Relaxed structures from a DFT study of a regular As-As bond near the interface of Al2O3 on As-terminated In0.5Ga0.5As(001)

They can include metastable forms and reference structures, such as a clean host or a free molecule. Learned potentials proposed many of the starting structures, and made any amorphous part.

A periodic cell (Al116As112Ga48H8In48O162, charge +1, net moment 1 μB), relaxed in HSE06:
494
Lattice="11.849 11.7451 0 -11.849 11.7451 0 -0.5169 -0.4714 31.2563" pbc="T T T"
As 4.181 4.734 0.204
As 0.961 12.463 0.224
As -3.891 13.813 0.225
As 8.026 13.952 0.182
As 4.186 16.498 0.196
As -4.012 18.995 0.236
As -3.712 7.762 0.278
As -1.188 4.89 0.402
H 5.319 5.734 0.358
As -10.848 12.591 0.401
As -1.145 16.576 0.388
H 5.282 17.542 0.357
As 0.699 6.539 0.484
As 0.704 18.256 0.478
As -8.388 9.341 0.649
As 3.518 9.369 0.621
As -2.221 9.71 0.643
As 10.963 10.972 0.581
In 5.861 8.689 1.467
In 0.015 14.5 1.545
In -6.036 8.724 1.567
Ga 2.717 11.492 1.593
In -6.096 14.686 1.648
Ga 8.788 11.999 1.689
In 5.775 14.725 1.654
In -0.141 2.921 1.761
Ga -9.112 11.383 1.797
Ga -3.287 11.764 1.755
Ga -2.905 17.505 1.844
In -0.053 20.431 1.794
Ga 2.686 5.796 1.882
Ga -2.824 5.979 1.893
In -0.11 8.648 1.873
Ga 2.666 17.483 1.902
As 7.463 10.235 2.955
As -7.702 13.084 3.03
As 4.177 13.09 2.983
As -4.433 4.441 3.125
As -1.718 13.149 3.103
As 4.253 7.249 3.173
As -4.575 10.193 3.202
As -4.462 16.07 3.18
As 4.224 18.956 3.195
As 1.509 4.2 3.32
As 1.448 10.157 3.29
As 10.137 13.257 3.303
As 1.454 15.879 3.278
As -1.736 19.102 3.304
As 1.429 21.834 3.421
As -1.663 7.335 3.514
In 5.815 11.667 4.49
Ga -3.115 14.541 4.625
In 5.753 5.753 4.687
Ga 2.867 8.681 4.679
Ga 8.709 8.811 4.668
In -0.213 11.633 4.654
In -6.153 11.673 4.656
Ga -8.959 14.501 4.715
Ga 2.899 14.491 4.672
Ga 8.7 14.691 4.702
In -0.136 17.478 4.65
In 5.756 17.492 4.707
In -0.08 5.712 4.79
Ga -3.165 8.782 4.783
In 11.664 11.65 4.751
Ga 2.884 20.374 4.758
As 4.242 10.218 6.066
As -4.498 13.098 6.111
As 1.464 13.059 6.107
As 7.347 13.117 6.077
As -1.772 16.04 6.106
As -4.501 19.026 6.101
As 4.223 4.244 6.175
As -1.762 4.323 6.216
As 1.51 7.23 6.18
As -4.526 7.253 6.177
As -7.665 10.181 6.182
As -1.765 10.216 6.205
As 10.066 10.195 6.192
As -10.372 13.08 6.175
As 4.209 15.976 6.163
As 1.453 18.921 6.157
In -0.138 2.818 7.629
Ga 2.833 5.734 7.624
In -0.142 8.694 7.62
In 5.77 8.735 7.602
Ga 2.84 11.618 7.595
Ga -3.139 11.666 7.636
Ga 8.702 11.677 7.613
In 5.791 14.532 7.647
In -0.133 14.568 7.556
Ga -3.132 17.538 7.579
Ga 2.809 17.453 7.611
In -0.153 20.419 7.612
Ga -3.137 5.811 7.657
In -6.081 8.722 7.674
Ga -9.037 11.61 7.674
In -6.044 14.542 7.659
As -4.494 4.307 9.099
As 1.446 4.297 9.089
As 4.19 7.223 9.053
As -1.757 7.258 9.115
As -10.419 10.138 9.107
As -4.477 10.196 9.117
As 1.468 10.159 9.077
As 7.361 10.196 9.084
As -7.658 13.085 9.125
As -1.738 13.126 9.051
As 4.182 13.076 9.107
As 10.096 13.103 9.072
As 1.43 16.019 9.075
As -4.477 16.072 9.084
As 4.155 18.944 9.064
As -1.773 18.977 9.085
Ga -3.101 2.84 10.537
Ga 2.811 8.648 10.542
In -0.15 11.643 10.524
Ga -3.09 14.594 10.524
Ga 2.805 14.567 10.55
In -0.198 17.468 10.542
In -0.17 -0.115 10.554
Ga 2.811 2.832 10.56
In -0.192 5.732 10.559
In -6.127 5.753 10.574
In 5.739 5.765 10.566
Ga -3.118 8.738 10.597
Ga 8.721 8.731 10.568
In -6.06 11.631 10.621
In 5.786 11.628 10.603
Ga 2.795 20.378 10.557
As -4.526 7.24 12.011
As 1.402 7.194 12.005
As -7.643 10.073 11.999
As 4.213 10.079 11.999
As -1.724 10.209 12.047
As -10.445 13.143 11.997
As 1.407 13.142 11.999
As -4.45 13.173 12.022
As 7.389 13.161 12.025
As 1.385 18.924 12.009
As -4.521 18.992 12.011
As -1.743 4.236 12.054
As 4.163 4.281 12.061
As 10.103 10.189 12.052
As -1.742 15.983 12.054
As 4.151 16.013 12.065
Ga -9.037 11.607 13.318
Ga 2.818 11.609 13.32
Ga -3.174 5.729 13.419
Ga -3.172 17.476 13.418
Ga 2.702 5.698 13.5
In -0.155 8.679 13.502
Ga 8.781 11.743 13.502
Ga -3.058 11.752 13.497
Ga 2.694 17.434 13.504
In -0.165 20.415 13.505
In -0.146 2.808 13.605
In -6.077 8.656 13.595
In 5.775 8.66 13.596
In -6.032 14.604 13.551
In -0.145 14.554 13.605
In 5.815 14.599 13.553
As -10.405 10.259 14.824
As 1.45 10.262 14.827
As -7.687 13.019 14.795
As 4.166 13.016 14.803
As -1.849 7.169 14.867
As 4.035 7.151 14.945
As -4.422 10.283 14.89
As 7.424 10.281 14.902
As -1.853 18.91 14.876
As 4.032 18.892 14.944
As -1.694 1.358 15.15
As 1.407 4.264 15.141
As -4.521 4.429 15.059
As 1.404 16.006 15.149
As -4.523 16.179 15.057
As -1.693 13.109 15.154
Ga -3.042 8.798 16.314
Ga 8.803 8.795 16.322
Ga -8.986 8.88 16.296
Ga 2.866 8.881 16.299
In -6.205 11.56 16.364
In 5.643 11.559 16.378
Ga -9.05 14.289 16.422
Ga 2.801 14.289 16.425
Ga -3.128 2.949 16.473
In -0.307 5.806 16.481
Ga -3.132 14.7 16.471
In -0.308 17.55 16.487
In 5.528 5.736 16.576
In -11.916 11.526 16.613
In -0.064 11.529 16.612
In 5.531 17.481 16.574
As -5.255 7.991 17.51
As 0.757 8.001 17.5
As 6.593 7.987 17.517
As 0.756 19.746 17.502
H -3.412 12.094 17.73
H 8.447 12.088 17.736
As -9.708 12.332 17.787
As 2.145 12.334 17.787
As -4.522 13.128 17.752
As 7.337 13.122 17.762
As -7.266 15.275 17.766
As 4.587 15.274 17.771
As -1.185 9.487 17.921
As -7.14 9.616 17.868
As 4.708 9.611 17.876
As -1.187 21.23 17.925
As -1.844 4.517 18.242
As -1.854 16.268 18.245
H 1.075 7.703 18.95
H 1.077 19.451 18.952
Al 3.01 3.95 19.445
Al 3.009 15.699 19.441
O -2.269 11.5 19.738
O 1.41 4.657 19.759
O -4.971 5.9 19.825
O 9.598 11.496 19.753
O 1.406 16.402 19.752
O -4.972 17.645 19.831
Al -0.162 3.737 19.867
Al -4.937 7.84 19.907
Al 6.913 7.844 19.913
Al -0.17 15.486 19.858
O -0.006 1.949 19.974
Al -3.213 5.712 19.964
O -0.015 13.698 19.958
Al -3.217 17.457 19.976
Al -10.282 12.784 20.086
Al 1.563 12.796 20.078
O -4.921 9.605 20.208
O 6.938 9.612 20.204
Al -4.399 13.484 20.18
Al 7.47 13.486 20.189
O -7.361 12.087 20.329
O 4.513 12.101 20.323
O -3.077 7.484 20.395
O -3.079 19.228 20.408
Al -1.449 1.039 20.51
O -2.711 2.329 20.525
Al -3.538 10.67 20.518
Al 8.324 10.669 20.527
Al -1.462 12.789 20.49
O -2.73 14.073 20.515
O 3.82 5.161 20.568
Al -6.249 10.808 20.608
Al 5.618 10.82 20.614
O 3.817 16.908 20.569
O -9.108 14.242 20.674
O 2.745 14.248 20.674
O -5.767 14.529 20.711
O 6.106 14.537 20.711
Al -7.359 13.697 20.771
Al 4.507 13.713 20.759
Al -6.375 5.742 20.874
Al 5.472 5.745 20.878
O -4.751 11.908 20.93
O 7.118 11.912 20.942
Al 2.133 5.835 21.049
Al 2.123 17.581 21.043
O -6.404 7.505 21.089
O 5.449 7.51 21.092
O -10.729 11.606 21.284
O 1.119 11.622 21.275
O 2.631 7.518 21.405
O 2.622 19.26 21.415
O -0.697 3.861 21.592
O -3.099 4.954 21.59
O 0.395 6.379 21.606
O -0.711 15.598 21.584
O -3.111 16.698 21.603
O 0.379 18.124 21.594
Al -2.021 8.25 21.657
Al -2.026 19.986 21.674
O -0.32 8.882 21.843
O -2.726 9.876 21.876
O 9.12 9.87 21.891
O -0.326 20.617 21.857
Al -2.506 3.321 22.013
Al -7.715 8.306 22.009
Al 4.138 8.321 22.007
O -7.137 10.026 22.014
O 4.736 10.036 22.019
Al -2.525 15.058 22.005
O -1.356 0.728 22.289
O -1.36 12.473 22.269
O -5.598 5.125 22.402
Al 1.077 7.85 22.38
Al 0.633 10.397 22.358
O -5.615 16.861 22.406
Al 1.066 19.579 22.397
Al 0.625 22.129 22.37
O 1.995 4.755 22.506
O -7.44 14.381 22.511
O 4.422 14.405 22.496
Al -5.679 15.061 22.46
Al 6.188 15.069 22.462
O 1.977 16.5 22.495
Al 0.199 4.976 22.633
O -4.066 14.283 22.642
O 7.803 14.294 22.65
Al 0.179 16.722 22.619
Al 2.705 3.18 22.718
Al 2.708 14.931 22.691
Al -3.916 5.885 22.904
Al -3.934 17.626 22.919
O -2.596 7.17 22.981
O 1.92 9.4 23.019
O -2.601 18.909 22.999
O -9.951 9.38 23.052
Al 9.715 10.834 23.24
Al -2.123 10.854 23.212
Al -0.433 1.835 23.327
O 1.238 2.413 23.301
Al -0.434 13.581 23.31
O 1.24 14.161 23.279
Al -7.082 10.961 23.579
Al 4.796 10.984 23.579
O -1.736 2.996 23.669
O -7.756 7.717 23.719
O 4.088 7.721 23.711
O 5.891 12.505 23.743
O -1.757 14.721 23.655
O -0.451 10.726 23.816
O -5.976 12.47 23.759
O -0.457 22.453 23.83
O -3.401 11.749 24.002
O 8.463 11.757 24.042
Al -4.394 13.211 24.008
Al 7.475 13.222 24.012
O 1.228 7.306 24.084
O -8.331 12.242 24.134
O 3.54 12.263 24.108
O 1.233 18.997 24.087
O -4.79 18.761 24.245
O -0.392 5.166 24.322
O -4.771 7.007 24.27
O -5.738 14.878 24.315
O 6.123 14.912 24.316
O -0.427 16.898 24.304
O -3.515 4.85 24.363
O -5.747 9.981 24.368
O 6.122 10.028 24.395
Al -7.227 13.671 24.432
Al 4.632 13.698 24.416
O -3.54 16.583 24.379
Al 2.571 8.577 24.546
O -2.822 9.42 24.524
O 9.022 9.426 24.539
O 3.208 3.27 24.618
Al -3.051 7.699 24.628
Al -9.286 8.536 24.559
O 3.213 15.041 24.591
Al -3.084 19.451 24.633
Al -6.474 7.182 24.793
Al 5.358 7.155 24.78
O 3.753 9.971 24.846
Al -1.881 4.288 24.887
O -8.112 9.953 24.862
Al -4.162 10.429 24.941
Al -1.902 16.002 24.876
O -0.023 1.381 25
Al 7.699 10.444 24.998
O -0.022 13.145 24.99
Al -5.167 4.675 25.07
Al -5.186 16.373 25.089
Al 1.531 2.369 25.205
Al 1.532 14.142 25.173
O 5.081 5.45 25.262
Al 0.809 6.107 25.319
O 5.093 17.223 25.254
Al 0.825 17.764 25.316
Al -11.991 11.45 25.395
Al -0.125 11.464 25.386
Al -8.847 11.428 25.685
Al 3.017 11.457 25.657
Al 3.569 4.584 25.81
O -3.959 13.39 25.796
O 7.893 13.418 25.802
Al 3.595 16.346 25.787
O 2.458 5.881 25.944
O 1.355 10.742 25.932
O 2.487 17.644 25.942
O -2.26 6.966 25.954
Al -6.551 9.838 25.99
Al 5.293 9.833 25.997
O -10.523 10.741 25.991
O -2.344 18.735 25.996
O 4.926 13.744 26.246
O 0.99 15.459 26.193
O 0.982 3.638 26.256
O -6.544 8.085 26.328
O 5.294 8.071 26.298
O 2.219 8.428 26.301
O -9.404 13.024 26.305
O 2.45 13.056 26.261
O -6.921 13.701 26.261
O 2.194 20.164 26.315
O -1.988 3.454 26.436
O -1.99 15.173 26.428
O -1.52 11.784 26.471
O 10.313 11.783 26.475
Al -2.331 1.668 26.591
O -4.76 10.242 26.583
O 7.086 10.197 26.631
Al -2.335 13.393 26.589
O -5.022 4.137 26.723
Al -5.301 14.067 26.736
Al 6.546 14.123 26.715
O -5.035 15.825 26.733
O 0.301 6.699 26.924
O -7.456 11.09 26.892
O 4.41 11.126 26.865
O 0.288 18.413 26.889
Al -1.262 7.546 27.247
Al -1.254 19.247 27.228
O -0.699 9.242 27.262
Al 1.138 9.55 27.332
O -0.738 20.961 27.257
Al 1.098 21.255 27.335
O 3.486 15.602 27.44
O 3.475 3.819 27.461
Al 2.154 6.985 27.46
Al -8.343 13.749 27.534
Al 3.489 13.787 27.513
Al 2.137 18.705 27.467
Al 1.112 15.406 27.939
Al 1.103 3.627 27.987
Al 5.208 7.598 28.028
Al -1.221 10.816 27.974
Al 10.56 10.785 27.961
Al -6.658 7.621 28.061
O 3.83 6.51 28.24
Al -4.158 10.007 28.238
Al -2.162 3.719 28.277
Al -5.092 4.869 28.324
Al 7.62 10.019 28.32
Al -2.159 15.434 28.278
Al -5.092 16.57 28.328
O 3.821 18.278 28.259
O -2.481 1.946 28.356
O -5.266 6.6 28.444
O -3.431 8.46 28.364
O -11.473 11.082 28.444
O 0.464 11.119 28.37
O -4.964 13.738 28.4
O -2.483 13.664 28.357
O 6.879 13.796 28.382
O -5.254 18.304 28.365
O 1.795 8.446 28.644
O 8.32 8.496 28.611
Al 4.736 11.253 28.627
O 1.838 13.874 28.588
O -0.496 15.836 28.642
O 1.806 2.078 28.662
O -0.502 4.097 28.681
O 1.687 5.254 28.718
O -2.804 11.107 28.693
O 8.991 11.138 28.667
Al -7.108 11.192 28.651
O -3.387 16.626 28.745
O 1.675 17.033 28.687
O 1.752 20.176 28.659
O -3.388 4.922 28.75
O -1.505 6.752 28.837
O 4.721 9.148 28.751
O -7.176 9.158 28.801
O -1.528 18.489 28.826
O -7.408 13.055 28.91
O 4.437 13.108 28.892
Al 3.609 4.876 28.967
O -5.309 11.145 29.006
O 6.508 11.22 29.034
Al 3.61 16.636 28.959
Al -3.403 6.863 29.1
Al -3.433 18.574 29.125
O -8.915 11.032 29.203
O 2.981 11.041 29.166
Al -3.857 12.536 29.182
Al 7.977 12.587 29.161
O -6.43 15.817 29.187
O 5.418 15.863 29.18
Al -0.073 5.728 29.325
Al -10.349 12.149 29.303
Al 1.551 12.203 29.329
Al -0.103 17.453 29.334
Al -8.821 9.264 29.587
Al 3.083 9.277 29.561
Al -6.178 14.082 29.675
Al 5.665 14.13 29.657
H -1.621 21.837 30.403
H -2.351 9.455 30.463
